Relaxed surfaces of Ni2BiTe (P-6m2)

Miller indices refer to the conventional cell with roughly a = 4.1 Å, c = 5.3 Å. A slab's termination, or an adsorbate's site, needn't be the most stable one. Unless it was free, the lattice is the bulk crystal's, which may come from another functional.

A (0001) slab with Bi beyond the crystal's formula (Bi3Ni4Te2), relaxed in r2SCAN+rVV10:
9
Lattice="4.0345 0 0 -2.0172 3.494 0 0 0 24.9263" pbc="T T F"
Bi 0 2.329 7.233
Ni 0 0 8.618
Te 2.017 1.165 9.777
Ni 0 0 11.147
Bi 0 2.329 12.463
Ni 0 0 13.78
Te 2.017 1.165 15.149
Ni 0 0 16.308
Bi 0 2.329 17.693

A (0001) slab with Bi3Te beyond the crystal's formula (Bi6Ni6Te4), relaxed in r2SCAN+rVV10:
16
Lattice="4.0345 0 0 0 6.988 0 0 0 24.9263" pbc="T T F"
Bi 2.017 5.105 6.717
Bi 0 2.817 6.947
Ni 2.017 3.529 8.731
Te 2.017 1.203 9.816
Te 0 4.71 9.895
Ni 0 0.081 11.012
Ni 2.017 3.502 11.165
Bi 0 2.322 12.463
Bi 2.017 5.897 12.463
Ni 2.017 3.502 13.761
Ni 0 0.081 13.914
Te 0 4.71 15.032
Te 2.017 1.203 15.111
Ni 2.017 3.529 16.196
Bi 0 2.817 17.979
Bi 2.017 5.105 18.21
